Relaxed structures from a DFT study of cleavage through a sheet of Be on Rh sites in the (111) plane of Rh (Fm-3m); 4.0 Be per nm² or 1 per 4 primitive cells of the plane, neutral cell, cut between atomic planes 2.19 Å apart

They can include metastable forms, forms that only their symmetry keeps from distorting, and reference structures, such as a clean host or a free molecule. Many lattices were held, and may come from another functional. Learned potentials proposed many of the starting structures, and made any amorphous part.

A slab (1 Be and 27 Rh atoms), relaxed in r2SCAN with the first 4 atoms held:
28
Lattice="5.3743 0 0 2.6871 4.6543 0 0 0 25.7" pbc="T T F"
Rh 1.344 0.775 12.832
Rh 4.031 0.775 12.832
Rh 2.688 3.102 12.832
Rh 5.375 3.102 12.832
Rh 1.344 0.775 6.291
Rh 4.031 0.775 6.296
Rh 2.688 3.102 6.296
Rh 5.375 3.102 6.296
Rh 2.689 1.552 8.442
Rh 5.374 1.552 8.442
Rh 4.031 3.877 8.442
Rh 6.719 3.878 8.439
Rh 0.002 0 10.617
Rh 2.687 0 10.617
Rh 1.344 2.326 10.617
Rh 4.031 2.327 10.628
Rh 6.719 3.878 14.988
Rh 2.687 1.551 15.053
Rh 5.376 1.551 15.053
Rh 4.031 3.879 15.053
Rh 0.009 0.004 17.239
Rh 2.68 0.004 17.239
Rh 1.344 2.318 17.239
Rh 4.031 2.327 17.225
Be 1.344 0.775 19.117
Rh 4.031 0.78 19.359
Rh 2.691 3.1 19.359
Rh 5.371 3.1 19.359

A periodic cell of the crystal with a sheet of the guest (BeRh27), relaxed in r2SCAN:
{"group": "R-3m", "cell": {"a": 5.374, "c": 45.908}, "sites": [["Be", "3a", 0, 0, 0], ["Rh", "6c", 0, 0, 0.1428], ["Rh", "6c", 0, 0, 0.2862], ["Rh", "6c", 0, 0, 0.4285], ["Rh", "9e", 0, 0.5, 0], ["Rh", "18h", 0.0003, 0.5002, 0.1427], ["Rh", "18h", 0.0004, 0.5002, 0.5718], ["Rh", "18h", 0.0022, 0.5011, 0.7133]]}
